Relaxed point defects in Bi2ZrO5 (Pnma)

Each is one defect in a periodic cell, named by the atoms that it adds and removes. Nearby atoms may have rearranged, and its site needn't be the most stable one. Unless it was free, the lattice is the bulk crystal's, which may come from another functional.

One interstitial S atom (Bi32O80SZr16, charge -1, atomic moments summing to 0.8 μB), loosely relaxed in r2SCAN:
129
Lattice="0 0 -12.5603 9.943 6.8454 -6.2801 9.943 -6.8454 -6.2801" pbc="T T T"
Bi 16.666 -0.286 -21.728
O 14.81 1.766 -21.467
O 19.045 -0.187 -20.999
O 14.159 -3.143 -19.793
O 16.76 -1.547 -19.797
O 14.073 -0.177 -19.814
O 16.965 1.711 -19.844
O 14.08 3.623 -19.749
Zr 14.9 1.699 -19.237
Bi 11.667 -0.252 -19.041
Bi 11.584 -3.571 -18.629
Bi 18.113 0.295 -18.63
Bi 11.651 3.2 -18.606
Zr 14.93 -1.658 -18.443
O 10.042 -1.753 -18.349
O 9.986 4.89 -18.23
O 15.767 0.214 -17.861
O 13.153 1.651 -17.854
O 12.866 -1.606 -17.813
O 8.179 -5.203 -16.672
O 7.884 -1.789 -16.704
O 10.783 0.233 -16.683
O 8.224 1.743 -16.731
O 7.871 5.175 -16.706
O 10.767 -3.567 -16.583
O 10.931 3.218 -16.553
O 15.005 -1.818 -16.225
Zr 9.903 -1.656 -16.078
Zr 9.95 5.148 -16.057
Bi 6.712 -3.677 -15.937
Bi 13.155 0.33 -15.938
Bi 6.717 3.187 -15.92
Bi 16.688 -0.229 -15.489
Bi 13.148 3.634 -15.461
Bi 6.57 -0.365 -15.386
Zr 9.957 -5.163 -15.285
Bi 13.178 -3 -15.312
Zr 9.916 1.673 -15.31
O 4.844 1.861 -15.281
O 14.811 1.773 -15.198
O 9.097 -3.253 -14.75
O 9.06 -0.181 -14.751
O 19.012 -0.196 -14.76
O 9.067 3.61 -14.847
O 11.615 -1.478 -14.688
O 12.026 1.739 -14.669
O 11.663 5.133 -14.683
O 11.964 -5.154 -14.6
O 4.696 -0.314 -13.889
O 7.106 1.693 -13.725
O 16.953 1.697 -13.615
O 6.878 -1.692 -13.522
O 16.691 -1.576 -13.491
O 14.072 -0.213 -13.496
O 14.144 -3.243 -13.385
O 14.015 3.614 -13.442
O 9.873 1.762 -13.091
O 9.859 -5.098 -13.023
Zr 5.081 1.694 -13.046
Zr 14.875 1.684 -12.966
Bi 8.257 3.674 -12.789
Bi 8.283 -3.195 -12.728
Bi 1.439 -0.3 -12.701
Bi 11.704 -0.246 -12.715
O 3.063 1.186 -12.708
Bi 8.255 0.279 -12.422
Bi 11.632 -3.657 -12.318
Bi 18.028 0.319 -12.3
Bi 11.669 3.213 -12.303
Zr 5.005 -1.636 -12.213
O 10.031 -1.679 -12.096
Zr 14.947 -1.667 -12.13
O 10.043 5.044 -12.014
O 6.105 3.323 -11.792
O 5.842 -3.568 -11.66
O 2.945 -1.594 -11.679
O 5.894 0.245 -11.644
O 15.82 0.243 -11.592
O 13.182 1.671 -11.557
O 12.865 -1.714 -11.524
S 3.602 2.185 -11.001
O 7.913 -1.699 -10.478
O 10.665 -3.577 -10.4
O 0.828 0.184 -10.436
O 10.794 0.235 -10.38
O 8.191 1.673 -10.388
O 7.877 5.109 -10.43
O 8.075 -5.217 -10.348
O 10.825 3.221 -10.289
O 5.094 -1.677 -9.939
O 15.017 -1.722 -9.919
Zr 9.952 -1.632 -9.819
Zr 9.971 5.166 -9.806
Bi 6.71 3.246 -9.694
Bi 6.64 -3.574 -9.644
Bi 13.19 0.33 -9.575
Bi 6.749 -0.21 -9.257
Bi 3.271 0.166 -9.33
Bi 13.237 -3.126 -9.188
Bi 13.208 3.689 -9.195
Zr 9.869 -5.128 -9.039
Zr 9.919 1.686 -9.01
O 4.953 1.55 -8.703
O 11.895 -5.049 -8.602
O 9.036 -3.192 -8.53
O 9.043 3.627 -8.518
O 11.737 5.243 -8.49
O 11.701 -1.622 -8.428
O 9.108 -0.187 -8.441
O 11.989 1.712 -8.36
O 7.057 1.687 -7.252
O 6.715 -1.605 -7.241
O 4.023 -0.254 -7.125
O 9.841 -5.013 -6.793
O 9.842 1.806 -6.757
Zr 4.978 1.647 -6.603
Bi 8.204 -3.141 -6.514
Bi 8.196 3.649 -6.492
Bi 1.686 -0.251 -6.323
Bi 8.196 0.331 -6.009
Zr 4.987 -1.697 -5.867
O 5.873 -3.639 -5.405
O 5.821 0.189 -5.285
O 3.133 1.634 -5.302
O 5.869 3.237 -5.346
O 2.895 -1.748 -5.176
O 0.79 0.199 -4.161
O 5.085 -1.844 -3.674
Bi 3.22 0.338 -3.269

One interstitial S atom (Bi32O80SZr16, charge +1, atomic moments summing to 0.8 μB), loosely relaxed in r2SCAN:
129
Lattice="0 0 -12.5603 9.943 6.8454 -6.2801 9.943 -6.8454 -6.2801" pbc="T T T"
Bi 16.688 -0.094 -21.967
O 14.842 1.776 -21.449
O 19.001 -0.209 -20.977
O 16.964 1.674 -19.866
O 14.092 -3.232 -19.777
O 14.049 -0.199 -19.797
O 16.743 -1.619 -19.702
O 14.036 3.598 -19.694
Zr 14.905 1.673 -19.222
Bi 11.701 -0.353 -19.131
Bi 18.146 0.078 -18.82
Bi 11.626 -3.694 -18.647
Bi 11.649 3.223 -18.609
O 10.028 -1.765 -18.383
Zr 14.938 -1.709 -18.45
O 10.029 5.069 -18.314
O 12.848 -1.712 -17.851
O 13.137 1.66 -17.852
O 15.749 0.206 -17.832
O 7.89 -1.703 -16.779
O 7.872 5.171 -16.774
O 10.815 0.184 -16.679
O 8.089 -5.218 -16.555
O 10.74 -3.647 -16.648
O 8.078 1.654 -16.579
O 10.809 3.235 -16.585
Zr 9.934 -1.695 -16.159
O 14.964 -1.736 -16.247
Bi 13.15 0.337 -16.053
Zr 9.939 5.173 -16.088
Bi 6.702 -3.507 -15.868
Bi 6.615 -0.088 -15.805
Bi 6.687 3.321 -15.839
Bi 16.601 -0.106 -15.697
Bi 13.277 -3.283 -15.551
Bi 13.192 3.628 -15.461
Zr 9.896 1.692 -15.39
Zr 9.913 -5.157 -15.318
O 4.859 1.716 -15.223
O 14.831 1.77 -15.221
O 9.036 -3.229 -14.79
O 11.736 -1.778 -14.825
O 8.963 3.676 -14.849
O 12 -5.124 -14.67
O 9.148 -0.254 -14.744
O 19.021 -0.198 -14.674
O 12.007 1.668 -14.68
O 11.727 5.217 -14.724
O 6.952 1.734 -13.628
O 16.957 1.683 -13.603
O 14.096 -3.235 -13.513
O 6.73 -1.758 -13.484
O 4.093 -0.219 -13.487
O 14.087 -0.219 -13.492
O 14.059 3.606 -13.453
O 16.762 -1.623 -13.395
O 9.736 1.876 -13.311
O 9.855 -5.102 -13.084
Bi 11.869 -0.538 -13.055
Zr 4.926 1.672 -12.95
Zr 14.924 1.676 -12.923
Bi 8.197 3.538 -12.769
Bi 8.229 -3.368 -12.733
Bi 1.774 -0.27 -12.711
Bi 8.051 -0.041 -12.746
Bi 18.168 0.117 -12.554
Bi 11.628 -3.749 -12.335
Bi 11.749 3.192 -12.262
Zr 4.97 -1.725 -12.146
Zr 14.981 -1.711 -12.136
O 10.097 -1.84 -12.045
O 10.037 5.069 -12.038
O 5.852 -3.65 -11.621
O 12.884 -1.751 -11.566
O 5.84 0.183 -11.586
S 10.299 1.014 -11.631
O 3.166 1.628 -11.598
O 5.83 3.209 -11.613
O 2.894 -1.731 -11.501
O 15.771 0.212 -11.541
O 13.302 1.769 -11.466
O 7.918 -1.664 -10.49
O 0.831 0.2 -10.351
O 7.889 5.158 -10.445
O 8.072 -5.225 -10.27
O 10.78 -3.674 -10.316
O 10.852 0.205 -10.223
O 8.093 1.705 -10.173
O 10.885 3.355 -10.166
O 5.032 -1.761 -9.945
O 14.971 -1.75 -9.938
Zr 9.927 -1.775 -9.811
Zr 9.941 5.205 -9.778
Bi 6.66 -3.545 -9.59
Bi 13.283 0.357 -9.617
Bi 6.701 3.344 -9.569
Bi 6.716 -0.083 -9.453
Bi 3.199 0.223 -9.538
Bi 13.219 -3.183 -9.223
Bi 13.173 3.69 -9.157
Zr 9.889 -5.164 -9.009
O 4.881 1.716 -8.929
Zr 9.895 1.811 -8.858
O 9.041 -3.214 -8.518
O 11.704 -1.685 -8.463
O 11.989 -5.131 -8.367
O 9.12 -0.171 -8.399
O 12.026 1.746 -8.369
O 9.032 3.683 -8.431
O 11.73 5.26 -8.395
O 7.011 1.697 -7.319
O 6.82 -1.619 -7.155
O 4.109 -0.22 -7.241
O 9.853 -5.07 -6.809
O 9.853 1.803 -6.763
Zr 4.954 1.679 -6.687
Bi 8.199 -3.299 -6.444
Bi 1.741 -0.326 -6.44
Bi 8.179 3.563 -6.381
Bi 8.22 0.101 -6.317
Zr 5.013 -1.701 -5.906
O 5.918 -3.608 -5.39
O 5.848 3.208 -5.352
O 5.829 0.214 -5.306
O 3.188 1.595 -5.313
O 2.92 -1.741 -5.243
O 0.835 0.211 -4.078
O 5.071 -1.736 -3.715
Bi 3.173 0.291 -3.296

One interstitial S atom (Bi32O80SZr16, charge +3, atomic moments summing to 0.8 μB), loosely relaxed in r2SCAN:
129
Lattice="0 0 -12.5603 9.943 6.8454 -6.2801 9.943 -6.8454 -6.2801" pbc="T T T"
Bi 16.636 -0.026 -22.032
O 14.808 1.71 -21.472
O 19.008 -0.219 -20.984
O 16.943 1.696 -19.89
O 14.161 -3.343 -19.772
O 14.083 -0.228 -19.81
O 14.059 3.605 -19.781
O 16.8 -1.661 -19.716
Zr 14.896 1.692 -19.22
Bi 18.126 -0.002 -18.918
Bi 11.679 -0.087 -18.77
Bi 11.464 -3.418 -18.738
Bi 11.667 3.264 -18.71
Zr 14.958 -1.733 -18.456
O 10.028 -1.799 -18.384
O 9.988 5.027 -18.367
O 15.751 0.199 -17.863
O 13.085 1.631 -17.918
O 12.846 -1.698 -17.831
O 7.896 -1.758 -16.793
O 7.884 5.149 -16.764
O 10.763 0.169 -16.7
O 10.792 3.179 -16.654
O 8.093 -5.16 -16.573
O 10.807 -3.593 -16.611
O 8.083 1.699 -16.57
O 14.978 -1.807 -16.295
Zr 9.897 -1.71 -16.101
Zr 9.906 5.083 -16.083
Bi 6.688 -3.475 -15.831
Bi 6.74 -0.08 -15.804
Bi 16.63 0.021 -15.785
Bi 6.753 3.421 -15.812
Bi 13.206 0.105 -15.688
Bi 13.164 3.408 -15.602
Bi 12.984 -3.14 -15.372
Zr 9.895 -5.173 -15.304
O 4.989 1.669 -15.313
Zr 9.889 1.685 -15.329
O 14.8 1.712 -15.203
O 9.063 -3.247 -14.755
O 9.074 -0.249 -14.777
O 9.063 3.605 -14.779
O 11.987 -5.136 -14.687
O 11.68 -1.575 -14.727
O 19.059 -0.168 -14.69
O 12.024 1.708 -14.706
O 11.686 5.014 -14.74
O 7.23 1.711 -13.742
O 16.93 1.704 -13.634
O 14.196 -3.322 -13.544
O 6.83 -1.748 -13.457
O 14.059 -0.21 -13.531
O 4.133 -0.12 -13.514
O 14.035 3.641 -13.536
O 16.768 -1.653 -13.41
Zr 5.283 1.668 -13.243
O 9.873 -5.132 -13.079
O 9.925 1.669 -13.137
Zr 14.861 1.71 -12.95
Bi 8.165 -3.427 -12.698
Bi 8.317 -0.05 -12.664
Bi 8.302 3.468 -12.652
Bi 1.562 -0.281 -12.587
Bi 18.065 0.078 -12.609
Bi 11.723 -0.01 -12.477
Bi 11.582 -3.446 -12.357
Bi 11.695 3.434 -12.434
Zr 4.991 -1.692 -12.214
Zr 14.944 -1.681 -12.155
O 10.041 -1.738 -12.015
O 10.048 5.194 -11.997
O 6.004 0.206 -11.777
O 13.088 1.715 -11.692
O 6.148 3.268 -11.732
O 5.822 -3.631 -11.619
O 2.867 -1.736 -11.578
O 15.792 0.227 -11.615
O 12.883 -1.747 -11.542
O 2.83 1.371 -11.225
S 4.122 2.132 -11.017
O 7.89 -1.699 -10.49
O 0.771 0.088 -10.363
O 10.804 0.197 -10.368
O 7.916 5.172 -10.439
O 10.789 -3.617 -10.337
O 8.154 1.733 -10.316
O 10.815 3.267 -10.343
O 8.05 -5.139 -10.233
O 5.053 -1.623 -10.074
O 14.989 -1.651 -9.951
Zr 9.959 -1.688 -9.784
Zr 9.976 5.172 -9.767
O 4.797 1.655 -9.727
Bi 6.679 -3.42 -9.567
Bi 6.727 -0.032 -9.603
Bi 6.813 3.479 -9.545
Bi 13.174 -3.401 -9.25
Bi 13.211 0.007 -9.318
Bi 13.205 3.433 -9.276
Bi 3.032 -0.183 -9.191
Zr 9.933 1.721 -9.074
Zr 9.894 -5.107 -8.986
O 9.034 -3.185 -8.493
O 11.769 -1.747 -8.485
O 9.047 -0.192 -8.495
O 9.028 3.659 -8.497
O 11.759 5.199 -8.458
O 11.999 -5.123 -8.372
O 12.011 1.722 -8.369
O 6.878 1.696 -7.374
O 4.221 -0.074 -7.268
O 6.768 -1.657 -7.184
O 9.809 1.75 -6.879
O 9.844 -5.015 -6.8
Bi 8.155 0.094 -6.455
Bi 8.105 -3.349 -6.429
Zr 4.922 1.71 -6.376
Bi 8.203 3.48 -6.423
Bi 1.649 0.017 -6.118
Zr 4.979 -1.703 -5.901
O 5.819 -3.619 -5.366
O 2.925 -1.673 -5.266
O 5.851 0.189 -5.265
O 3.122 1.711 -5.275
O 5.845 3.257 -5.268
O 0.844 0.239 -4.07
O 5.053 -1.733 -3.687
Bi 3.235 0.033 -3.038

One interstitial N atom (Bi32NO80Zr16, charge -3), loosely relaxed in r2SCAN:
129
Lattice="0 0 -12.5603 9.943 6.8454 -6.2801 9.943 -6.8454 -6.2801" pbc="T T T"
Bi 16.654 -0.298 -21.808
O 14.825 1.714 -21.43
O 19.049 -0.276 -21.05
O 16.495 -1.586 -19.858
O 14.085 -3.171 -19.817
O 13.979 -0.191 -19.805
O 16.98 1.781 -19.848
O 14.061 3.659 -19.787
Zr 14.861 1.711 -19.233
Bi 11.61 -0.154 -18.904
Bi 11.668 -3.608 -18.662
Bi 11.691 3.288 -18.719
Bi 18.093 0.465 -18.565
Zr 14.819 -1.612 -18.452
O 10.072 -1.827 -18.335
O 9.976 5.009 -18.344
O 13.084 1.685 -17.997
O 15.757 0.262 -17.896
O 12.814 -1.605 -17.764
O 7.968 -1.916 -16.779
O 10.749 0.203 -16.76
O 7.858 5.188 -16.797
O 8.18 -5.223 -16.653
O 8.101 1.581 -16.713
O 10.892 3.184 -16.677
O 10.847 -3.69 -16.624
Zr 9.957 5.115 -16.192
Zr 10.035 -1.737 -16.119
O 14.934 -1.544 -16.101
Bi 6.731 -3.667 -15.915
Bi 6.655 3.107 -15.929
Bi 13.182 0.057 -15.704
Bi 13.371 -3.371 -15.595
Bi 16.665 -0.278 -15.482
Bi 13.139 3.475 -15.53
Bi 6.848 -0.349 -15.415
Zr 9.93 1.648 -15.375
Zr 9.945 -5.224 -15.299
O 4.828 1.847 -15.283
O 14.861 1.712 -15.158
O 9.003 3.528 -15.065
O 11.735 5.129 -14.854
O 9.171 -3.241 -14.756
O 11.764 -1.56 -14.818
O 9.079 -0.247 -14.843
O 11.967 -5.25 -14.668
O 19.093 -0.189 -14.732
O 11.953 1.714 -14.653
O 6.86 1.306 -13.985
O 4.188 -0.164 -13.573
O 16.99 1.688 -13.593
O 14.096 -3.222 -13.493
O 6.725 -1.677 -13.545
O 16.727 -1.554 -13.502
O 14.04 -0.214 -13.544
O 14.037 3.591 -13.481
O 9.811 1.902 -13.157
O 9.864 -5.113 -13.034
Zr 14.894 1.678 -12.958
Bi 8.385 4.127 -12.985
Bi 8.267 -3.032 -12.764
Zr 5.046 1.805 -12.829
Bi 11.627 -0.174 -12.593
Bi 1.75 -0.112 -12.6
Bi 11.669 -3.566 -12.408
Bi 18.116 0.244 -12.366
Bi 8.129 0.727 -12.278
Bi 11.681 3.255 -12.322
Zr 4.987 -1.652 -12.163
Zr 14.936 -1.683 -12.178
O 10.076 -1.78 -12.036
N 7.072 2.661 -12.028
O 10.235 5.111 -11.834
O 3.049 1.495 -11.743
O 13.105 1.604 -11.654
O 5.81 -3.597 -11.642
O 12.859 -1.697 -11.567
O 15.786 0.207 -11.616
O 2.937 -1.714 -11.546
O 5.783 0.218 -11.511
O 4.853 3.284 -11.23
O 0.82 0.164 -10.477
O 7.901 5.163 -10.476
O 8.178 -5.161 -10.409
O 10.842 -3.632 -10.356
O 7.909 -1.74 -10.394
O 10.812 0.193 -10.401
O 10.796 3.131 -10.307
O 14.992 -1.744 -9.959
O 8.18 1.394 -10.013
O 5.074 -1.789 -9.916
Bi 6.768 3.173 -9.933
Zr 9.99 -1.697 -9.769
Zr 10.033 5.161 -9.744
Bi 6.647 -3.619 -9.623
Bi 3.237 0.039 -9.382
Bi 13.17 0.17 -9.448
Bi 13.224 -3.26 -9.265
Bi 13.262 3.588 -9.274
Bi 6.737 -0.289 -9.209
Zr 9.979 -5.163 -9.02
Zr 9.955 1.641 -8.941
O 4.833 1.685 -8.858
O 11.831 5.19 -8.583
O 9.142 -3.257 -8.496
O 11.787 -1.63 -8.521
O 9.115 3.626 -8.505
O 12.022 -5.148 -8.376
O 9.233 -0.305 -8.325
O 12.002 1.638 -8.315
O 4.109 -0.269 -7.283
O 7.014 1.641 -7.282
O 6.789 -1.697 -7.206
O 9.935 -5.084 -6.757
Zr 4.943 1.66 -6.686
O 9.804 1.787 -6.74
Bi 8.261 -3.216 -6.464
Bi 8.214 3.616 -6.529
Bi 1.745 -0.124 -6.213
Bi 8.145 0.24 -6.069
Zr 4.999 -1.719 -5.874
O 5.848 -3.665 -5.373
O 5.788 0.155 -5.358
O 3.156 1.637 -5.416
O 5.815 3.215 -5.39
O 2.974 -1.727 -5.23
O 0.888 0.265 -4.11
O 5.031 -1.877 -3.638
Bi 3.372 0.184 -3.115

One interstitial N atom (Bi32NO80Zr16, charge -1), loosely relaxed in r2SCAN:
129
Lattice="0 0 -12.5603 9.943 6.8454 -6.2801 9.943 -6.8454 -6.2801" pbc="T T T"
Bi 16.627 0.001 -22.088
O 14.847 1.673 -21.42
O 19.094 -0.18 -20.948
O 16.167 -1.72 -20.341
O 13.938 -3.258 -19.758
O 13.938 -0.181 -19.763
O 16.979 1.68 -19.826
O 14.072 3.623 -19.784
N 17.017 -1.697 -19.217
Zr 14.899 1.7 -19.198
Bi 18.333 0.048 -18.825
Bi 11.702 -3.453 -18.716
Bi 11.702 -0.012 -18.74
Bi 11.656 3.403 -18.712
Zr 14.926 -1.715 -18.522
O 10.009 -1.718 -18.282
O 10.022 5.13 -18.281
O 13.035 1.725 -17.958
O 15.611 0.251 -17.81
O 12.852 -1.716 -17.743
O 7.873 -1.709 -16.753
O 7.927 5.134 -16.689
O 8.15 -5.085 -16.571
O 10.823 -3.618 -16.62
O 10.819 0.202 -16.633
O 8.15 1.66 -16.567
O 10.797 3.228 -16.636
O 15.029 -1.727 -16.179
Zr 9.975 -1.706 -16.087
Zr 9.973 5.139 -16.046
Bi 6.74 -3.43 -15.813
Bi 6.739 0.01 -15.796
Bi 16.613 -0.036 -15.814
Bi 6.691 3.423 -15.819
Bi 13.202 -3.389 -15.59
Bi 13.202 0.024 -15.615
Bi 13.21 3.452 -15.594
Zr 9.942 -5.109 -15.315
Zr 9.941 1.689 -15.311
O 14.869 1.725 -15.168
O 4.902 1.733 -15.143
O 9.042 -3.185 -14.768
O 11.801 -1.695 -14.828
O 9.054 -0.233 -14.756
O 11.826 5.154 -14.832
O 12.038 -5.143 -14.669
O 19.101 -0.209 -14.705
O 12.037 1.723 -14.671
O 9.136 3.607 -14.671
O 7.034 1.73 -13.552
O 16.992 1.717 -13.601
O 14.082 -3.216 -13.528
O 4.129 -0.215 -13.512
O 14.09 -0.2 -13.543
O 14.071 3.635 -13.508
O 6.803 -1.702 -13.416
O 16.79 -1.694 -13.427
O 9.946 -4.978 -13.138
O 9.949 1.577 -13.129
Zr 14.918 1.708 -12.955
Zr 4.957 1.705 -12.923
Bi 8.214 -3.404 -12.681
Bi 8.21 0.004 -12.661
Bi 18.171 0.011 -12.659
Bi 8.381 3.402 -12.553
Bi 11.678 -3.434 -12.455
Bi 1.717 -0.023 -12.456
Bi 11.677 -0.015 -12.477
Bi 11.75 3.401 -12.442
Zr 4.999 -1.713 -12.155
Zr 14.935 -1.704 -12.196
O 10.043 -1.718 -12.033
O 10.059 5.12 -12.009
O 3.097 1.664 -11.678
O 13.098 1.713 -11.697
O 5.819 -3.626 -11.584
O 5.816 0.195 -11.575
O 15.775 0.223 -11.63
O 5.687 3.164 -11.551
O 2.921 -1.713 -11.512
O 12.889 -1.707 -11.512
O 10.818 -3.63 -10.376
O 7.907 -1.712 -10.448
O 0.855 0.2 -10.371
O 10.813 0.203 -10.382
O 10.814 3.206 -10.376
O 7.949 5.138 -10.407
O 8.108 -5.113 -10.248
O 8.108 1.653 -10.25
O 15.028 -1.708 -10.03
O 5.05 -1.721 -9.936
Zr 9.979 -1.712 -9.806
Zr 10.005 5.134 -9.783
Bi 6.668 3.399 -9.554
Bi 6.714 -3.452 -9.514
Bi 6.717 -0.025 -9.492
Bi 13.172 -3.42 -9.306
Bi 3.264 0.025 -9.341
Bi 13.171 0.01 -9.325
Bi 13.226 3.432 -9.282
Zr 9.93 -5.141 -9.025
Zr 9.931 1.708 -9.023
O 4.93 1.723 -8.887
O 11.794 -1.709 -8.559
O 11.836 5.135 -8.56
O 9.123 -3.21 -8.454
O 12.004 -5.128 -8.379
O 9.127 -0.217 -8.44
O 12.004 1.706 -8.377
O 9.149 3.624 -8.441
O 7.051 1.708 -7.32
O 4.129 -0.205 -7.238
O 6.833 -1.693 -7.133
O 9.875 -5.125 -6.8
O 9.877 1.715 -6.798
Zr 4.976 1.719 -6.674
Bi 8.251 -3.406 -6.382
Bi 8.25 0.017 -6.36
Bi 8.225 3.448 -6.398
Bi 1.814 -0.008 -6.186
Zr 5.039 -1.704 -5.884
O 3.154 1.685 -5.418
O 5.839 3.216 -5.363
O 5.841 -3.623 -5.323
O 5.838 0.216 -5.316
O 2.943 -1.71 -5.247
O 0.864 0.21 -4.104
O 5.049 -1.707 -3.668
Bi 3.284 0.006 -3.022

One interstitial N atom (Bi32NO80Zr16, charge +1, atomic moments summing to 1.6 μB), loosely relaxed in r2SCAN:
129
Lattice="0 0 -12.5603 9.943 6.8454 -6.2801 9.943 -6.8454 -6.2801" pbc="T T T"
Bi 16.642 0.092 -22.079
O 14.831 1.695 -21.463
O 19.052 -0.17 -21.016
O 14.17 -3.275 -19.855
O 16.966 1.707 -19.875
O 14.09 -0.218 -19.797
O 14.084 3.605 -19.805
O 16.79 -1.691 -19.694
Zr 14.913 1.697 -19.221
Bi 18.15 -0.01 -18.943
Bi 11.45 -3.236 -18.818
Bi 11.691 0.075 -18.731
Bi 11.705 3.4 -18.734
Zr 14.926 -1.755 -18.472
O 10.01 -1.624 -18.331
O 10.03 5.166 -18.348
O 12.825 -1.684 -17.864
O 15.758 0.174 -17.87
O 13.093 1.726 -17.947
N 13.195 -4.382 -17.647
O 7.9 -1.727 -16.756
O 7.912 5.185 -16.752
O 10.727 -3.557 -16.679
O 10.807 0.254 -16.668
O 10.793 3.257 -16.666
O 8.109 1.763 -16.575
O 8.083 -5.087 -16.55
O 14.975 -1.818 -16.281
Zr 9.954 -1.661 -16.06
Zr 9.964 5.169 -16.066
Bi 6.721 0.076 -15.851
Bi 6.711 -3.341 -15.757
Bi 16.629 -0.06 -15.81
Bi 6.723 3.511 -15.814
Bi 13.163 0.074 -15.594
Bi 13.188 3.466 -15.595
Bi 13.182 -3.288 -15.46
Zr 9.924 -5.095 -15.319
O 4.963 1.694 -15.258
Zr 9.911 1.751 -15.32
O 14.823 1.763 -15.165
O 11.722 -1.561 -14.777
O 9.079 -0.175 -14.772
O 11.765 5.138 -14.807
O 11.983 -5.111 -14.691
O 9.084 -3.192 -14.714
O 19.018 -0.218 -14.721
O 12.014 1.745 -14.676
O 9.099 3.671 -14.746
O 7.118 1.699 -13.687
O 4.261 -0.214 -13.583
O 16.942 1.739 -13.607
O 14.05 -0.172 -13.512
O 14.047 3.667 -13.506
O 14.08 -3.175 -13.424
O 6.856 -1.758 -13.429
O 16.74 -1.682 -13.417
O 9.885 -5.105 -13.083
Zr 5.171 1.682 -13.096
O 9.887 1.733 -13.118
Zr 14.863 1.744 -12.939
Bi 8.264 -0.037 -12.671
Bi 18.07 0.013 -12.653
Bi 8.27 3.455 -12.658
Bi 8.226 -3.429 -12.643
Bi 1.546 -0.119 -12.529
Bi 11.651 -3.422 -12.417
Bi 11.686 0.007 -12.436
Bi 11.688 3.443 -12.446
Zr 5.01 -1.714 -12.197
Zr 14.934 -1.68 -12.141
O 10.024 -1.712 -12.016
O 10.011 5.129 -12.019
O 5.972 0.179 -11.676
O 13.084 1.744 -11.672
O 5.936 3.173 -11.678
O 5.822 -3.645 -11.596
O 2.915 -1.722 -11.582
O 15.774 0.255 -11.604
O 12.852 -1.68 -11.489
O 3.465 1.219 -11.533
O 7.891 5.14 -10.459
O 10.784 -3.639 -10.372
O 7.901 -1.715 -10.448
O 0.85 0.227 -10.41
O 10.812 3.229 -10.362
O 10.802 0.188 -10.347
O 8.131 1.681 -10.299
O 8.063 -5.168 -10.235
O 5.051 -1.676 -9.996
O 15 -1.664 -9.95
Zr 9.96 -1.723 -9.785
Zr 9.954 5.13 -9.786
Bi 6.712 -0.046 -9.566
Bi 6.699 3.35 -9.565
Bi 6.679 -3.477 -9.53
Bi 13.199 -3.485 -9.313
Bi 13.196 -0.062 -9.294
Bi 13.2 3.365 -9.317
Bi 3.231 -0.009 -9.224
Zr 9.91 -5.142 -9.004
Zr 9.926 1.708 -9.044
O 4.841 1.803 -8.874
O 11.789 -1.762 -8.504
O 9.074 -0.215 -8.463
O 9.082 3.626 -8.476
O 11.776 5.163 -8.49
O 12.021 -5.135 -8.365
O 9.11 -3.226 -8.436
O 12.009 1.715 -8.371
O 7.018 1.749 -7.327
O 4.142 -0.177 -7.211
O 6.806 -1.712 -7.138
O 9.874 -5.169 -6.807
O 9.84 1.709 -6.837
Zr 4.953 1.747 -6.645
Bi 8.217 0.018 -6.415
Bi 8.204 3.429 -6.408
Bi 8.093 -3.409 -6.35
Bi 1.699 0.031 -6.131
Zr 4.985 -1.684 -5.875
O 3.121 1.723 -5.403
O 5.851 -3.598 -5.326
O 5.835 0.236 -5.333
O 5.858 3.255 -5.308
O 2.908 -1.686 -5.222
O 0.824 0.207 -4.085
O 5.052 -1.687 -3.682
Bi 3.267 -0.061 -3.015
